Relaxed surfaces of LaAg2Sb2 (P4/nmm)

Miller indices refer to the conventional cell with roughly a = 4.8 Å, c = 11.0 Å. A slab's termination, or an adsorbate's site, needn't be the most stable one. Unless it was free, the lattice is the bulk crystal's, which may come from another functional.

A (101) slab (12 Ag, 6 La and 12 Sb atoms), relaxed in r2SCAN+rVV10 with the first 12 atoms held:
30
Lattice="4.7705 0 0 0 12.0628 0 0 0 28.7358" pbc="T T F"
La 3.578 4.388 12.202
La 1.193 10.305 12.152
Ag 3.578 0.843 13.272
Sb 1.193 6.875 13.272
Ag 3.578 8.19 13.839
Sb 1.193 2.22 13.866
Ag 1.193 4.615 14.897
Sb 3.578 10.585 14.87
Sb 3.578 5.931 15.463
Ag 1.193 11.963 15.463
La 1.193 8.418 16.534
La 3.578 2.501 16.583
Sb 1.193 8.444 8.062
La 3.578 6.274 8.315
Ag 3.578 9.735 8.868
Sb 1.193 4.096 9.461
Ag 3.578 2.585 9.621
Ag 1.193 6.676 10.441
Sb 3.578 12.03 10.527
Ag 1.193 1.602 11.049
Sb 3.578 7.95 11.08
Sb 1.193 4.856 17.656
Ag 3.578 11.203 17.686
Sb 1.193 0.776 18.209
Ag 3.578 6.13 18.295
Ag 1.193 10.22 19.115
Sb 3.578 8.71 19.275
Ag 1.193 3.071 19.867
La 1.193 6.532 20.421
Sb 3.578 4.362 20.674

A (100) slab (12 Ag, 6 La and 12 Sb atoms), relaxed in r2SCAN+rVV10 with the first 10 atoms held:
30
Lattice="4.7705 0 0 0 11.0794 0 0 0 27.5664" pbc="T T F"
Sb 3.578 0 12.591
Ag 1.193 1.433 12.591
Sb 1.193 4.04 12.591
Ag 3.578 5.54 12.591
La 1.193 8.372 12.591
Sb 1.193 0 14.976
La 3.578 2.708 14.976
Ag 1.193 5.54 14.976
Sb 3.578 7.039 14.976
Ag 3.578 9.647 14.976
Sb 3.578 10.599 7.17
Ag 1.193 1.059 7.514
Sb 1.193 3.853 7.864
La 1.193 8.548 8.182
Ag 3.578 5.228 8.353
Ag 3.578 9.9 9.933
La 3.578 2.483 10.013
Sb 1.193 0.093 10.181
Ag 1.193 5.453 10.186
Sb 3.578 7.227 10.308
Sb 1.193 3.853 17.259
Ag 3.578 5.626 17.381
Sb 3.578 10.986 17.386
Ag 1.193 1.179 17.633
La 1.193 8.596 17.553
Ag 1.193 5.851 19.213
La 3.578 2.532 19.384
Sb 3.578 7.226 19.702
Ag 3.578 10.021 20.052
Sb 1.193 0.481 20.396

A (102) slab (12 Ag, 6 La and 12 Sb atoms), relaxed in r2SCAN+rVV10 with the first 10 atoms held:
30
Lattice="4.7705 0 0 0 14.6214 0 0 0 25.612" pbc="T T F"
Ag 1.193 3.419 11.435
Ag 3.578 7.146 11.497
La 3.578 0.896 12.41
Sb 3.578 4.504 12.37
Ag 3.578 11.815 12.37
Sb 3.578 9.122 13.199
Sb 1.193 12.951 13.348
La 1.193 6.556 14.137
Sb 1.193 2.948 14.177
Ag 1.193 10.258 14.177
Sb 3.578 6.928 7.06
Ag 1.193 7.992 7.741
Ag 3.578 9.344 8.407
La 3.578 4.325 9.199
Ag 3.578 0.078 9.35
Sb 1.193 1.567 9.493
Sb 3.578 11.847 9.571
Sb 1.193 6.498 10.095
Ag 1.193 13.348 10.421
La 1.193 9.804 10.823
Ag 1.193 0.34 15.112
Ag 3.578 4.126 15.071
La 3.578 12.35 15.943
Ag 3.578 8.755 16.11
Sb 3.578 1.035 16.534
Sb 1.193 10.217 16.976
Sb 3.578 5.868 17.1
Ag 1.193 7.422 17.133
La 1.193 3.395 17.277
Sb 1.193 14.577 17.957

A (110) slab (16 Ag, 8 La and 16 Sb atoms), relaxed in r2SCAN+rVV10 with the first 14 atoms held:
40
Lattice="6.7466 0 0 0 11.0794 0 0 0 29.1331" pbc="T T F"
Sb 1.687 0 12.88
Sb 5.06 0 12.88
Ag 1.687 5.54 12.88
Ag 5.06 5.54 12.88
Ag 3.373 1.433 14.567
La 0 2.708 14.567
Sb 3.373 4.04 14.567
Sb 0 7.039 14.567
La 3.373 8.372 14.567
Ag 0 9.647 14.567
Sb 1.687 0 16.253
Sb 5.06 0 16.253
Ag 1.687 5.54 16.253
Ag 5.06 5.54 16.253
Sb 3.373 4.213 7.91
Ag 3.373 1.609 8.316
La 0 2.809 8.28
Sb 1.475 10.82 8.824
Sb 5.272 10.82 8.824
Ag 1.935 5.294 10.013
Ag 4.812 5.294 10.013
Ag 3.373 10.05 10.757
Ag 0 1.064 10.871
Sb 0 3.785 11.344
La 0 8.684 11.272
La 3.373 2.519 11.378
Sb 3.373 7.348 11.375
Sb 0 3.732 17.759
Sb 3.373 7.295 17.789
La 0 8.561 17.755
La 3.373 2.395 17.861
Ag 3.373 10.015 18.262
Ag 0 1.03 18.376
Ag 1.438 5.786 19.12
Ag 5.308 5.786 19.12
Sb 1.899 0.259 20.309
Sb 4.848 0.259 20.309
Ag 0 9.471 20.818
La 3.373 8.27 20.854
Sb 0 6.866 21.223

A (111) slab (16 Ag, 8 La and 16 Sb atoms), relaxed in r2SCAN+rVV10 with the first 14 atoms held:
40
Lattice="6.7466 0 0 3.3733 11.5815 0 0 0 28.5481" pbc="T T F"
Sb 3.373 1.409 12.224
Sb 5.06 8.634 12.661
Sb 8.433 8.634 12.661
Sb 6.747 4.278 13.097
La 3.373 5.552 13.485
Ag 6.747 6.772 13.857
Ag 1.687 2.352 14.274
Ag 5.06 2.352 14.274
Ag 3.373 9.513 14.691
La 6.747 10.733 15.063
Sb 6.747 0.426 15.451
Sb 5.06 7.651 15.888
Sb 8.433 7.651 15.888
Sb 3.373 3.295 16.324
Ag 6.38 0.008 8.647
Sb 6.99 2.567 8.626
Ag 4.947 4.257 8.641
Sb 8.064 9.529 8.794
Sb 5.107 9.799 8.942
La 3.228 1.145 8.998
Sb 3.229 5.457 10.228
Ag 3.329 8.194 10.329
La 6.719 6.81 10.467
Ag 1.563 3.286 11.018
Ag 5.367 2.988 11.073
Ag 6.769 10.422 11.201
La 3.394 11.51 11.905
La 6.726 4.775 16.643
Ag 3.351 5.863 17.347
Ag 5.184 1.418 17.53
Ag 1.379 1.715 17.475
La 3.401 9.475 18.081
Ag 6.791 8.092 18.219
Sb 6.891 10.828 18.32
La 3.519 3.559 19.55
Sb 5.013 6.486 19.606
Sb 2.056 6.756 19.754
Ag 1.8 0.447 19.907
Sb 6.503 2.137 19.922
Ag 7.113 4.696 19.901
